Relaxed structures from a DFT study of RuCp2 adsorbed on Si0.5Ge0.5(100), with OH on each dimer's Si and H on its Ge, on alternate sides of the row

They can include metastable forms and reference structures, such as a clean host or a free molecule. Learned potentials proposed many of the starting structures, and made any amorphous part.

A slab (C10Ge28H34O4RuSi28), relaxed in r2SCAN+rVV10 with the first 32 atoms held:
105
Lattice="11.0667 0 0 0 11.0667 0 0 0 32" pbc="T T F"
H 3.598 0.842 5.015
H 9.121 0.841 5.006
H 4.704 1.916 5.021
H 10.257 1.954 5.036
H 0.807 3.582 5.037
H 6.372 3.599 5.017
H 1.93 4.685 5.029
H 7.483 4.721 5.046
H 9.133 6.326 5.044
H 3.584 6.371 5
H 4.724 7.489 5.036
H 10.237 7.505 5.044
H 0.831 9.102 5.049
H 6.342 9.119 5.042
H 1.928 10.234 5.017
H 7.467 10.225 5.018
Ge 2.767 0 5.959
Ge 8.3 0 5.959
Si 0 2.767 5.959
Ge 5.533 2.767 5.959
Ge 2.767 5.533 5.959
Si 8.3 5.533 5.959
Si 0 8.3 5.959
Si 5.533 8.3 5.959
Si 1.383 1.383 7.343
Ge 6.917 1.383 7.343
Si 4.15 4.15 7.343
Ge 9.683 4.15 7.343
Si 1.383 6.917 7.343
Si 6.917 6.917 7.343
Ge 4.15 9.683 7.343
Ge 9.683 9.683 7.343
Si 2.723 2.809 8.676
Si 0.049 5.515 8.703
Ge 5.538 5.527 8.723
Ge 2.756 8.272 8.739
Si 8.258 8.305 8.689
Si 5.546 11.052 8.715
Ge 0.001 0.042 8.761
Ge 8.334 2.739 8.785
Ge 4.117 1.391 9.992
Ge 9.666 6.903 9.989
Si 1.365 4.131 10.134
Si 6.941 4.159 10.067
Si 1.399 9.691 10.055
Si 9.719 1.401 10.223
Ge 4.158 6.908 10.216
Ge 6.904 9.671 10.162
Ge 5.54 2.777 11.382
Si 8.291 5.54 11.364
Ge 11.059 8.318 11.376
Si 2.768 11.049 11.353
Si 0.033 2.771 11.576
Ge 2.725 5.486 11.622
Si 5.533 8.3 11.619
Ge 8.342 11.066 11.623
Si 1.453 1.289 12.807
Si 6.98 6.847 12.823
Si 4.082 9.753 12.824
Ge 6.843 1.431 12.942
Ge 9.654 4.25 12.874
Si 9.773 9.62 12.903
Ge 4.224 4.081 12.967
Ge 1.289 6.975 12.953
Si 5.014 0.411 14.102
Ge 3.271 2.143 14.119
Si 6.062 5.114 14.132
Ge 8.766 7.808 14.102
Ge 2.26 8.885 14.122
Si 0.499 10.613 14.073
Ge 7.78 3.338 14.153
Si 10.497 6.091 14.177
H 8.347 8.179 15.533
O 0.139 0.107 15.598
H 2.851 2.448 15.564
H 8.191 2.989 15.599
H 2.869 5.091 15.625
O 5.738 5.725 15.63
H 2.659 8.556 15.572
O 5.369 10.894 15.617
O 10.717 5.799 15.786
H 0.505 5.485 16.104
H 5.84 0.415 16.215
H 5.641 2.722 16.23
H 10.718 10.567 16.162
H 5.251 5.176 16.269
C 2.692 5.125 16.692
H 1.279 3.411 17.043
C 5.448 2.79 17.292
H 3.933 6.872 17.34
C 1.848 4.238 17.441
H 3.933 1.176 17.642
C 3.261 6.071 17.605
H 6.794 4.466 17.925
C 4.545 1.972 18.04
C 6.055 3.725 18.19
Ru 3.887 4.043 18.157
C 1.899 4.643 18.81
C 2.773 5.768 18.91
C 4.595 2.402 19.4
C 5.523 3.485 19.492
H 1.371 4.174 19.625
H 3.02 6.299 19.816
H 4.026 1.984 20.215
H 5.78 4.025 20.389

A slab (C10Ge28H34O4RuSi28), relaxed in r2SCAN+rVV10 with the first 32 atoms held:
105
Lattice="11.0667 0 0 0 11.0667 0 0 0 32" pbc="T T F"
H 3.598 0.842 5.015
H 9.121 0.841 5.006
H 4.704 1.916 5.021
H 10.257 1.954 5.036
H 0.807 3.582 5.037
H 6.372 3.599 5.017
H 1.93 4.685 5.029
H 7.483 4.721 5.046
H 9.133 6.326 5.044
H 3.584 6.371 5
H 4.724 7.489 5.036
H 10.237 7.505 5.044
H 0.831 9.102 5.049
H 6.342 9.119 5.042
H 1.928 10.234 5.017
H 7.467 10.225 5.018
Ge 2.767 0 5.959
Ge 8.3 0 5.959
Si 0 2.767 5.959
Ge 5.533 2.767 5.959
Ge 2.767 5.533 5.959
Si 8.3 5.533 5.959
Si 0 8.3 5.959
Si 5.533 8.3 5.959
Si 1.383 1.383 7.343
Ge 6.917 1.383 7.343
Si 4.15 4.15 7.343
Ge 9.683 4.15 7.343
Si 1.383 6.917 7.343
Si 6.917 6.917 7.343
Ge 4.15 9.683 7.343
Ge 9.683 9.683 7.343
Si 2.724 2.808 8.675
Si 0.05 5.517 8.701
Ge 5.537 5.528 8.722
Ge 2.756 8.273 8.741
Si 8.257 8.306 8.688
Si 5.547 11.052 8.715
Ge 0.001 0.04 8.761
Ge 8.332 2.737 8.787
Ge 4.119 1.391 9.992
Ge 9.667 6.906 9.986
Si 1.367 4.133 10.13
Si 6.933 4.156 10.066
Si 1.397 9.692 10.058
Si 9.714 1.393 10.225
Ge 4.165 6.912 10.218
Ge 6.905 9.672 10.166
Ge 5.534 2.777 11.391
Si 8.285 5.542 11.35
Ge 11.052 8.325 11.379
Si 2.773 11.048 11.353
Si 0.035 2.766 11.563
Ge 2.729 5.49 11.617
Si 5.54 8.303 11.628
Ge 8.338 11.061 11.637
Si 1.448 1.285 12.797
Ge 9.638 4.233 12.84
Si 6.997 6.848 12.825
Si 4.082 9.755 12.832
Ge 1.29 6.977 12.939
Si 9.764 9.608 12.924
Ge 6.833 1.428 12.954
Ge 4.221 4.091 12.975
Si 4.997 0.418 14.121
Ge 3.251 2.159 14.125
Si 6.072 5.118 14.129
Si 10.523 6.029 14.141
Ge 8.794 7.776 14.126
Ge 2.256 8.886 14.122
Si 0.488 10.609 14.072
Ge 7.78 3.335 14.152
O 0.033 0.009 15.602
H 2.797 2.484 15.565
H 8.211 2.993 15.592
O 5.767 5.747 15.621
H 8.36 8.139 15.553
H 2.652 8.546 15.571
O 5.333 10.905 15.639
O 10.851 5.462 15.663
H 2.856 5.337 15.85
H 0.602 0.662 16.021
H 5.808 0.421 16.241
H 5.543 2.76 16.17
H 0.396 5.966 16.21
H 5.302 5.206 16.285
C 2.809 5.374 16.93
C 5.44 2.82 17.245
H 1.272 3.822 17.42
H 4.28 6.984 17.438
H 3.849 1.306 17.687
H 6.956 4.374 17.799
C 1.972 4.567 17.763
C 3.567 6.247 17.774
C 4.539 2.053 18.048
C 6.187 3.683 18.108
Ru 4.056 4.168 18.26
C 2.214 4.942 19.12
C 3.199 5.978 19.126
C 4.731 2.444 19.408
C 5.744 3.45 19.444
H 1.736 4.517 19.988
H 3.594 6.472 19.999
H 4.199 2.049 20.26
H 6.114 3.947 20.328

A slab (C10Ge28H34O4RuSi28), relaxed in r2SCAN+rVV10 with the first 32 atoms held:
105
Lattice="11.0667 0 0 0 11.0667 0 0 0 32" pbc="T T F"
H 3.598 0.842 5.015
H 9.121 0.841 5.006
H 4.704 1.916 5.021
H 10.257 1.954 5.036
H 0.807 3.582 5.037
H 6.372 3.599 5.017
H 1.93 4.685 5.029
H 7.483 4.721 5.046
H 9.133 6.326 5.044
H 3.584 6.371 5
H 4.724 7.489 5.036
H 10.237 7.505 5.044
H 0.831 9.102 5.049
H 6.342 9.119 5.042
H 1.928 10.234 5.017
H 7.467 10.225 5.018
Ge 2.767 0 5.959
Ge 8.3 0 5.959
Si 0 2.767 5.959
Ge 5.533 2.767 5.959
Ge 2.767 5.533 5.959
Si 8.3 5.533 5.959
Si 0 8.3 5.959
Si 5.533 8.3 5.959
Si 1.383 1.383 7.343
Ge 6.917 1.383 7.343
Si 4.15 4.15 7.343
Ge 9.683 4.15 7.343
Si 1.383 6.917 7.343
Si 6.917 6.917 7.343
Ge 4.15 9.683 7.343
Ge 9.683 9.683 7.343
Si 2.723 2.809 8.676
Si 0.049 5.517 8.702
Ge 5.537 5.528 8.723
Ge 2.754 8.273 8.74
Si 8.259 8.305 8.688
Si 5.547 11.052 8.714
Ge 0.001 0.042 8.762
Ge 8.333 2.739 8.786
Ge 4.119 1.392 9.99
Ge 9.667 6.905 9.989
Si 1.365 4.132 10.133
Si 6.939 4.159 10.066
Si 1.398 9.692 10.058
Si 9.718 1.401 10.224
Ge 4.157 6.908 10.217
Ge 6.905 9.671 10.162
Ge 5.54 2.777 11.384
Si 8.292 5.539 11.359
Ge 11.056 8.321 11.381
Si 2.774 11.05 11.351
Ge 8.34 0 11.624
Si 0.033 2.774 11.573
Ge 2.722 5.487 11.624
Si 5.534 8.3 11.617
Si 1.447 1.284 12.799
Si 6.981 6.842 12.816
Si 4.09 9.758 12.826
Ge 6.844 1.433 12.948
Ge 9.649 4.249 12.87
Si 9.763 9.617 12.911
Ge 4.226 4.086 12.971
Ge 1.286 6.977 12.958
Si 4.998 0.441 14.109
Ge 3.257 2.15 14.119
Si 6.07 5.113 14.136
Ge 8.763 7.799 14.105
Ge 2.264 8.892 14.115
Si 0.489 10.603 14.071
Ge 7.782 3.335 14.161
Si 10.498 6.082 14.178
H 8.328 8.171 15.532
H 2.854 2.43 15.579
H 8.201 2.989 15.602
H 2.921 5.083 15.585
O 5.75 5.746 15.624
H 2.661 8.572 15.568
O 0.021 11.052 15.601
O 5.287 0.068 15.706
O 10.717 5.752 15.777
H 6.009 10.524 15.882
H 0.679 0.456 16.12
H 0.533 5.538 16.106
H 5.275 5.206 16.282
H 5.779 2.738 16.457
C 2.721 5.172 16.644
H 1.314 3.467 17.053
H 3.913 6.974 17.224
C 1.872 4.314 17.422
C 5.527 2.924 17.49
C 3.247 6.178 17.516
H 4.077 1.285 17.914
H 6.793 4.693 18.029
Ru 3.894 4.203 18.204
C 4.625 2.143 18.27
C 6.067 3.951 18.326
C 1.876 4.798 18.766
C 2.726 5.944 18.823
C 4.605 2.685 19.59
C 5.494 3.803 19.625
H 1.331 4.37 19.592
H 2.937 6.532 19.702
H 4.018 2.317 20.418
H 5.7 4.424 20.483

A slab (C10Ge28H34O4RuSi28), relaxed in r2SCAN+rVV10 with the first 32 atoms held:
105
Lattice="11.0667 0 0 0 11.0667 0 0 0 32" pbc="T T F"
H 3.598 0.842 5.015
H 9.121 0.841 5.006
H 4.704 1.916 5.021
H 10.257 1.954 5.036
H 0.807 3.582 5.037
H 6.372 3.599 5.017
H 1.93 4.685 5.029
H 7.483 4.721 5.046
H 9.133 6.326 5.044
H 3.584 6.371 5
H 4.724 7.489 5.036
H 10.237 7.505 5.044
H 0.831 9.102 5.049
H 6.342 9.119 5.042
H 1.928 10.234 5.017
H 7.467 10.225 5.018
Ge 2.767 0 5.959
Ge 8.3 0 5.959
Si 0 2.767 5.959
Ge 5.533 2.767 5.959
Ge 2.767 5.533 5.959
Si 8.3 5.533 5.959
Si 0 8.3 5.959
Si 5.533 8.3 5.959
Si 1.383 1.383 7.343
Ge 6.917 1.383 7.343
Si 4.15 4.15 7.343
Ge 9.683 4.15 7.343
Si 1.383 6.917 7.343
Si 6.917 6.917 7.343
Ge 4.15 9.683 7.343
Ge 9.683 9.683 7.343
Si 2.724 2.809 8.674
Si 0.048 5.517 8.703
Ge 5.538 5.527 8.722
Ge 2.755 8.274 8.741
Si 8.257 8.307 8.688
Si 5.548 11.051 8.714
Ge 11.064 0.042 8.76
Ge 8.333 2.738 8.788
Ge 4.12 1.391 9.987
Ge 9.664 6.907 9.989
Si 1.365 4.13 10.129
Si 6.935 4.155 10.069
Si 1.394 9.696 10.055
Si 9.714 1.394 10.228
Ge 4.165 6.913 10.216
Ge 6.908 9.675 10.166
Si 2.768 11.056 11.345
Ge 5.536 2.772 11.388
Si 8.284 5.543 11.358
Ge 11.055 8.325 11.379
Si 0.034 2.765 11.568
Ge 2.729 5.488 11.609
Si 5.54 8.307 11.624
Ge 8.338 11.064 11.644
Si 1.458 1.291 12.804
Ge 9.644 4.238 12.849
Si 6.988 6.849 12.834
Si 4.079 9.766 12.814
Ge 1.295 6.975 12.935
Si 9.777 9.617 12.928
Ge 6.825 1.426 12.966
Ge 4.219 4.087 12.963
Si 4.985 0.413 14.134
Ge 3.254 2.169 14.137
Si 6.075 5.087 14.123
Ge 8.794 7.783 14.124
Ge 2.268 8.879 14.112
Si 0.515 10.615 14.083
Ge 7.785 3.332 14.158
Si 10.521 6.053 14.151
O 0.207 0.131 15.602
H 2.797 2.514 15.568
H 8.178 3.019 15.611
H 8.374 8.14 15.559
H 2.683 8.537 15.555
O 5.294 10.844 15.621
H 8.132 0.284 15.729
O 5.782 5.493 15.709
O 10.812 5.679 15.741
H 0.377 4.975 15.909
H 5.223 6.26 15.861
H 10.575 10.788 16.123
H 5.755 0.315 16.293
H 5.314 2.772 16.384
C 8.261 0.212 16.8
H 9.722 1.852 17.247
H 6.94 9.555 17.349
C 5.515 2.611 17.433
C 9.103 1.045 17.605
C 7.629 10.324 17.662
H 7.036 4.186 17.862
H 4.136 0.93 17.977
C 6.423 3.375 18.223
Ru 7.044 1.278 18.267
C 4.885 1.645 18.28
C 8.992 0.6 18.958
C 8.082 10.567 18.992
C 5.407 1.815 19.598
C 6.356 2.884 19.562
H 9.505 1.026 19.806
H 7.789 10.013 19.871
H 6.926 3.252 20.401
H 5.13 1.241 20.468

A slab (C10Ge28H34O4RuSi28), relaxed in r2SCAN+rVV10 with the first 32 atoms held:
105
Lattice="11.0667 0 0 0 11.0667 0 0 0 32" pbc="T T F"
H 3.598 0.842 5.015
H 9.121 0.841 5.006
H 4.704 1.916 5.021
H 10.257 1.954 5.036
H 0.807 3.582 5.037
H 6.372 3.599 5.017
H 1.93 4.685 5.029
H 7.483 4.721 5.046
H 9.133 6.326 5.044
H 3.584 6.371 5
H 4.724 7.489 5.036
H 10.237 7.505 5.044
H 0.831 9.102 5.049
H 6.342 9.119 5.042
H 1.928 10.234 5.017
H 7.467 10.225 5.018
Ge 2.767 0 5.959
Ge 8.3 0 5.959
Si 0 2.767 5.959
Ge 5.533 2.767 5.959
Ge 2.767 5.533 5.959
Si 8.3 5.533 5.959
Si 0 8.3 5.959
Si 5.533 8.3 5.959
Si 1.383 1.383 7.343
Ge 6.917 1.383 7.343
Si 4.15 4.15 7.343
Ge 9.683 4.15 7.343
Si 1.383 6.917 7.343
Si 6.917 6.917 7.343
Ge 4.15 9.683 7.343
Ge 9.683 9.683 7.343
Si 2.725 2.804 8.677
Si 0.048 5.514 8.701
Ge 5.543 5.507 8.72
Ge 2.742 8.308 8.747
Si 8.256 8.305 8.68
Si 5.549 11.047 8.716
Ge 0.026 0.036 8.762
Ge 8.306 2.75 8.789
Ge 4.118 1.379 9.997
Ge 9.656 6.905 9.979
Si 1.366 4.128 10.124
Si 6.885 4.119 10.123
Si 1.439 9.749 10.128
Si 9.726 1.405 10.168
Ge 4.157 6.911 10.156
Ge 6.912 9.666 10.159
Si 8.27 5.529 11.346
Ge 11.062 8.33 11.355
Si 2.834 0.052 11.481
Ge 5.477 2.705 11.484
Si 0.02 2.75 11.536
Ge 8.385 0.01 11.57
Ge 2.753 5.499 11.562
Si 5.523 8.265 11.574
Ge 9.642 4.229 12.823
Si 6.956 6.827 12.808
Si 1.432 1.377 12.883
Ge 1.299 6.963 12.886
Si 9.789 9.641 12.884
Si 4.161 9.7 12.862
Ge 6.908 1.359 12.953
Ge 4.131 4.086 13.005
Ge 8.789 7.79 14.013
Ge 7.789 3.327 14.125
Si 6.028 5.082 14.102
Si 10.509 6.071 14.077
Ge 2.26 8.845 14.08
Si 0.502 10.617 14.077
H 3.949 1.407 14.218
H 1.292 4.151 14.277
Si 5.601 10.923 14.288
Ge 2.375 3.038 14.439
C 4.408 1.022 15.138
H 7.058 9.398 15.204
O 6.404 10.066 15.438
H 8.416 8.101 15.488
H 2.61 8.457 15.533
O 0.099 0.002 15.629
H 8.205 3.034 15.584
H 5.577 2.917 15.7
O 5.66 5.564 15.656
O 10.766 5.779 15.699
H 2.667 10.771 15.858
H 0.695 0.679 15.986
C 4.891 2.149 16.024
H 4.906 5.098 16.037
C 3.366 0.491 16.098
H 10.144 6.226 16.28
H 0.061 3.42 16.443
H 1.94 5.327 16.633
Ru 2.84 2.511 16.881
C 0.86 3.437 17.166
C 1.869 4.46 17.268
C 3.834 0.686 17.424
C 4.796 1.741 17.377
H 5.321 2.17 18.218
C 1.067 2.505 18.217
H 3.501 0.161 18.307
H 0.465 1.632 18.418
C 2.688 4.152 18.384
H 3.531 4.73 18.731
C 2.2 2.944 18.968
H 2.622 2.442 19.825

A slab (Ge28H24O4Si28), relaxed in r2SCAN+rVV10 with the first 32 atoms held:
84
Lattice="11.0667 0 0 0 11.0667 0 0 0 28" pbc="T T F"
H 3.598 0.842 5.015
H 9.121 0.841 5.006
H 4.704 1.916 5.021
H 10.257 1.954 5.036
H 0.807 3.582 5.037
H 6.372 3.599 5.017
H 1.93 4.685 5.029
H 7.483 4.721 5.046
H 9.133 6.326 5.044
H 3.584 6.371 5
H 4.724 7.489 5.036
H 10.237 7.505 5.044
H 0.831 9.102 5.049
H 6.342 9.119 5.042
H 1.928 10.234 5.017
H 7.467 10.225 5.018
Ge 2.767 0 5.959
Ge 8.3 0 5.959
Si 0 2.767 5.959
Ge 5.533 2.767 5.959
Ge 2.767 5.533 5.959
Si 8.3 5.533 5.959
Si 0 8.3 5.959
Si 5.533 8.3 5.959
Si 1.383 1.383 7.343
Ge 6.917 1.383 7.343
Si 4.15 4.15 7.343
Ge 9.683 4.15 7.343
Si 1.383 6.917 7.343
Si 6.917 6.917 7.343
Ge 4.15 9.683 7.343
Ge 9.683 9.683 7.343
Si 2.722 2.808 8.674
Si 0.046 5.516 8.702
Ge 5.537 5.531 8.721
Ge 2.756 8.277 8.742
Si 8.256 8.305 8.688
Si 5.546 11.05 8.714
Ge 0.002 0.041 8.761
Ge 8.335 2.739 8.787
Ge 4.114 1.387 9.988
Ge 9.662 6.904 9.99
Si 1.364 4.131 10.13
Si 6.938 4.161 10.062
Si 1.4 9.697 10.062
Si 9.718 1.394 10.224
Ge 4.165 6.916 10.218
Ge 6.903 9.669 10.165
Ge 5.536 2.776 11.369
Si 8.281 5.543 11.364
Ge 11.057 8.319 11.373
Si 2.769 11.056 11.366
Si 0.034 2.766 11.572
Ge 2.725 5.493 11.607
Si 5.537 8.307 11.635
Ge 8.341 11.057 11.627
Si 1.454 1.298 12.822
Si 6.99 6.851 12.844
Si 4.08 9.761 12.842
Ge 6.833 1.429 12.929
Ge 4.221 4.087 12.944
Ge 9.641 4.234 12.856
Ge 1.291 6.975 12.939
Si 9.777 9.614 12.911
Si 5.008 0.433 14.114
Ge 3.269 2.174 14.134
Ge 7.766 3.329 14.147
Si 6.055 5.101 14.117
Ge 8.796 7.792 14.124
Ge 2.258 8.877 14.126
Si 0.503 10.61 14.079
Si 10.515 6.054 14.154
O 0.14 0.11 15.599
H 2.846 2.523 15.576
H 8.165 2.984 15.597
O 5.7 5.667 15.634
H 8.377 8.16 15.556
H 2.656 8.54 15.572
O 5.384 10.95 15.633
O 10.802 5.685 15.744
H 0.23 4.881 15.923
H 5.944 0.448 16.172
H 5.229 5.074 16.226
H 10.84 10.539 16.218

The free adsorbate (C10H10Ru), relaxed in r2SCAN+rVV10:
21
C10H10Ru
Ru 0.004 0.004 -0.004
C 1.572 -1.216 -0.9
C 0.695 -2.055 -0.146
C 0.746 -1.635 1.218
C 1.655 -0.536 1.308
C 2.165 -0.278 -0.001
H 1.759 -1.284 -1.96
H 0.101 -2.866 -0.538
H 0.194 -2.07 2.037
H 1.915 0 2.207
H 2.882 0.485 -0.263
C -1.161 1.088 -1.492
C -0.579 2.023 -0.582
C -1.085 1.742 0.724
C -1.981 0.634 0.621
C -2.028 0.23 -0.748
H -0.984 1.043 -2.555
H 0.112 2.81 -0.838
H -0.839 2.277 1.628
H -2.526 0.181 1.434
H -2.618 -0.579 -1.151
